Relaxed structures: P-3m1 HfSe2(0001) on R-3m RbHoSe2(0001)

8 cells of HfSe2(0001) on 6 of RbHoSe2(0001), with [11-20] along [1-100]; the film is strained by −3.7% and −3.7% in the plane and +2.5% along its normal. The learned potential PET-MAD placed the film on the substrate, for up to three pairs of terminations. DFT then relaxed up to 6 Å on each side of the interface, with the rest of the substrate held and the rest of the film rigid, and the same atoms of each slab alone.

The interface (32 Hf, 18 Ho, 18 Rb and 100 Se atoms), relaxed in r2SCAN+rVV10:
168
Lattice="-6.2643 -3.6167 0 6.2643 -10.85 0 0 0 64" pbc="T T F"
Rb 2.071 -10.864 7.725
Rb -0.017 -7.248 7.725
Rb -2.105 -3.631 7.725
Se -0.012 -12.063 9.847
Se -2.1 -8.447 9.847
Se 2.098 -8.434 9.842
Se -4.188 -4.83 9.847
Se 0.01 -4.817 9.842
Se -2.079 -1.201 9.842
Ho -0.02 -9.656 11.417
Ho 4.189 -9.64 11.408
Ho -2.108 -6.039 11.417
Ho 2.1 -6.023 11.408
Ho -4.196 -2.423 11.417
Ho 0.012 -2.407 11.408
Se 2.088 -10.85 12.991
Se 0 -7.233 12.991
Se 4.176 -7.233 12.991
Se -2.088 -3.617 12.991
Se 2.088 -3.617 12.991
Se 0 0 12.991
Rb 0 -12.056 15.388
Rb -2.088 -8.439 15.388
Rb 2.088 -8.439 15.388
Rb -4.176 -4.822 15.388
Rb 0 -4.822 15.388
Rb -2.088 -1.206 15.388
Se 0 -9.645 17.786
Se 4.176 -9.645 17.786
Se -2.088 -6.028 17.786
Se 2.088 -6.028 17.786
Se -4.176 -2.411 17.786
Se 0 -2.411 17.786
Ho 2.088 -10.85 19.337
Ho 0 -7.233 19.337
Ho 4.176 -7.233 19.337
Ho -2.088 -3.617 19.337
Ho 2.088 -3.617 19.337
Ho 0 0 19.337
Se 0 -12.056 20.889
Se -2.088 -8.439 20.889
Se 2.088 -8.439 20.889
Se -4.176 -4.822 20.889
Se 0 -4.822 20.889
Se -2.088 -1.206 20.889
Rb 0 -9.645 23.287
Rb 4.176 -9.645 23.287
Rb -2.088 -6.028 23.287
Rb 2.088 -6.028 23.287
Rb -4.176 -2.411 23.287
Rb 0 -2.411 23.287
Se -4.164 -7.223 25.64
Se -0.005 -14.455 25.669
Se -2.078 -10.854 25.665
Se 2.071 -10.858 25.679
Se 0.006 -7.235 25.65
Se -2.095 -3.609 25.654
Ho 4.185 -12.041 27.244
Ho -2.089 -8.43 27.224
Ho 2.107 -8.435 27.24
Ho -4.182 -4.832 27.229
Ho 0.018 -4.806 27.202
Ho -0.033 -12.069 27.266
Se -0.017 -9.618 28.75
Se -2.079 -6.018 28.738
Se 2.113 -5.998 28.71
Se -4.174 -2.438 28.741
Se 0.022 -2.41 28.73
Se 4.154 -9.654 28.799
Rb 1.837 -11.011 31.011
Rb 0.103 -7.085 30.963
Rb -2.001 -3.604 30.986
Se -3.386 -6.52 33.909
Se -0.256 -4.728 33.919
Se -0.281 -1.072 33.947
Se -0.269 -11.925 34
Se 2.88 -10.109 34.036
Se -0.251 -8.376 33.998
Se 2.873 -6.534 33.96
Se -3.422 -2.868 33.972
Hf 0.785 -2.894 35.535
Hf 0.768 -13.753 35.606
Hf 3.928 -11.947 35.627
Hf -2.365 -8.327 35.574
Hf 3.92 -8.31 35.645
Hf 0.792 -6.529 35.588
Hf -2.354 -4.722 35.557
Hf 0.788 -10.151 35.669
Se 1.84 -11.975 37.239
Se -1.317 -10.111 37.238
Se 4.966 -10.143 37.234
Se 1.824 -8.313 37.24
Se -1.31 -6.518 37.174
Se -4.429 -4.734 37.172
Se 1.816 -4.702 37.172
Se -1.284 -2.934 37.174
Se -0.264 -11.959 40.285
Se 2.868 -10.15 40.285
Se -0.264 -8.342 40.285
Se -3.397 -6.534 40.285
Se 2.868 -6.534 40.285
Se -0.265 -4.725 40.285
Se -3.397 -2.917 40.285
Se -0.265 -1.109 40.285
Hf 0.783 -13.766 41.898
Hf 3.915 -11.957 41.898
Hf 0.783 -10.149 41.898
Hf -2.349 -8.341 41.898
Hf 3.915 -8.341 41.898
Hf 0.783 -6.532 41.898
Hf -2.349 -4.724 41.898
Hf 0.783 -2.916 41.898
Se 1.825 -11.957 43.512
Se -1.307 -10.148 43.512
Se 4.957 -10.148 43.512
Se 1.825 -8.34 43.512
Se -1.308 -6.531 43.512
Se -4.44 -4.723 43.512
Se 1.825 -4.723 43.512
Se -1.308 -2.915 43.512
Se -0.264 -11.959 46.631
Se 2.868 -10.15 46.631
Se -0.264 -8.342 46.631
Se -3.397 -6.534 46.631
Se 2.868 -6.534 46.631
Se -0.265 -4.725 46.631
Se -3.397 -2.917 46.631
Se -0.265 -1.109 46.631
Hf 0.783 -13.766 48.244
Hf 3.915 -11.957 48.244
Hf 0.783 -10.149 48.244
Hf -2.349 -8.341 48.244
Hf 3.915 -8.341 48.244
Hf 0.783 -6.532 48.244
Hf -2.349 -4.724 48.244
Hf 0.783 -2.916 48.244
Se 1.825 -11.957 49.858
Se -1.307 -10.148 49.858
Se 4.957 -10.148 49.858
Se 1.825 -8.34 49.858
Se -1.308 -6.531 49.858
Se -4.44 -4.723 49.858
Se 1.825 -4.723 49.858
Se -1.308 -2.915 49.858
Se -0.27 -11.954 53.026
Se 2.862 -10.146 53.026
Se -0.27 -8.337 53.026
Se -3.402 -6.529 53.026
Se 2.862 -6.529 53.026
Se -0.27 -4.721 53.026
Se -3.402 -2.912 53.026
Se -0.27 -1.104 53.026
Hf 0.776 -13.769 54.637
Hf 3.908 -11.961 54.637
Hf 0.776 -10.152 54.637
Hf -2.356 -8.344 54.637
Hf 3.908 -8.344 54.637
Hf 0.776 -6.536 54.637
Hf -2.356 -4.728 54.637
Hf 0.776 -2.919 54.637
Se 1.82 -11.954 56.249
Se -1.312 -10.145 56.249
Se 4.952 -10.145 56.249
Se 1.82 -8.337 56.249
Se -1.313 -6.529 56.249
Se -4.445 -4.72 56.249
Se 1.82 -4.72 56.249
Se -1.312 -2.912 56.249

The strained slab of P-3m1 HfSe2(0001) alone (32 Hf and 64 Se atoms), relaxed in r2SCAN+rVV10:
96
Lattice="-6.2643 -3.6167 0 6.2643 -10.85 0 0 0 35.84" pbc="T T F"
Se -0.271 -11.936 6.764
Se 2.86 -10.127 6.763
Se -0.271 -8.319 6.764
Se -3.403 -6.511 6.764
Se 2.861 -6.51 6.763
Se -0.272 -4.702 6.763
Se -3.404 -2.894 6.764
Se -0.271 -1.086 6.764
Hf 0.774 -13.746 8.38
Hf 3.905 -11.938 8.38
Hf 0.774 -10.13 8.381
Hf -2.359 -8.321 8.38
Hf 3.906 -8.321 8.379
Hf 0.774 -6.513 8.38
Hf -2.358 -4.705 8.38
Hf 0.774 -2.896 8.38
Se 1.818 -11.938 9.996
Se -1.314 -10.13 9.996
Se 4.95 -10.129 9.995
Se 1.818 -8.321 9.996
Se -1.314 -6.513 9.996
Se -4.446 -4.705 9.996
Se 1.818 -4.704 9.996
Se -1.314 -2.896 9.995
Se -0.273 -11.941 13.134
Se 2.859 -10.133 13.134
Se -0.273 -8.324 13.134
Se -3.405 -6.516 13.134
Se 2.859 -6.516 13.134
Se -0.273 -4.708 13.134
Se -3.405 -2.899 13.134
Se -0.273 -1.091 13.134
Hf 0.774 -13.748 14.747
Hf 3.906 -11.94 14.747
Hf 0.774 -10.132 14.747
Hf -2.358 -8.323 14.747
Hf 3.906 -8.323 14.747
Hf 0.774 -6.515 14.747
Hf -2.358 -4.707 14.747
Hf 0.774 -2.898 14.747
Se 1.816 -11.939 16.361
Se -1.316 -10.131 16.361
Se 4.948 -10.131 16.361
Se 1.816 -8.322 16.361
Se -1.316 -6.514 16.361
Se -4.448 -4.706 16.361
Se 1.816 -4.706 16.361
Se -1.316 -2.897 16.361
Se -0.273 -11.941 19.48
Se 2.859 -10.133 19.48
Se -0.273 -8.324 19.48
Se -3.405 -6.516 19.48
Se 2.859 -6.516 19.48
Se -0.273 -4.708 19.48
Se -3.405 -2.899 19.48
Se -0.273 -1.091 19.48
Hf 0.774 -13.748 21.093
Hf 3.906 -11.94 21.093
Hf 0.774 -10.132 21.093
Hf -2.358 -8.323 21.093
Hf 3.906 -8.323 21.093
Hf 0.774 -6.515 21.093
Hf -2.358 -4.707 21.093
Hf 0.774 -2.898 21.093
Se 1.816 -11.939 22.707
Se -1.316 -10.131 22.707
Se 4.948 -10.131 22.707
Se 1.816 -8.322 22.707
Se -1.316 -6.514 22.707
Se -4.448 -4.706 22.707
Se 1.816 -4.706 22.707
Se -1.316 -2.897 22.707
Se -0.278 -11.937 25.875
Se 2.854 -10.128 25.875
Se -0.278 -8.32 25.875
Se -3.411 -6.511 25.875
Se 2.854 -6.511 25.875
Se -0.279 -4.703 25.875
Se -3.411 -2.895 25.875
Se -0.279 -1.087 25.875
Hf 0.768 -13.752 27.486
Hf 3.9 -11.944 27.486
Hf 0.768 -10.135 27.486
Hf -2.365 -8.327 27.486
Hf 3.9 -8.327 27.486
Hf 0.768 -6.519 27.486
Hf -2.365 -4.71 27.486
Hf 0.768 -2.902 27.486
Se 1.811 -11.936 29.098
Se -1.321 -10.128 29.098
Se 4.943 -10.128 29.098
Se 1.811 -8.319 29.098
Se -1.321 -6.511 29.098
Se -4.453 -4.703 29.098
Se 1.811 -4.703 29.098
Se -1.321 -2.895 29.098
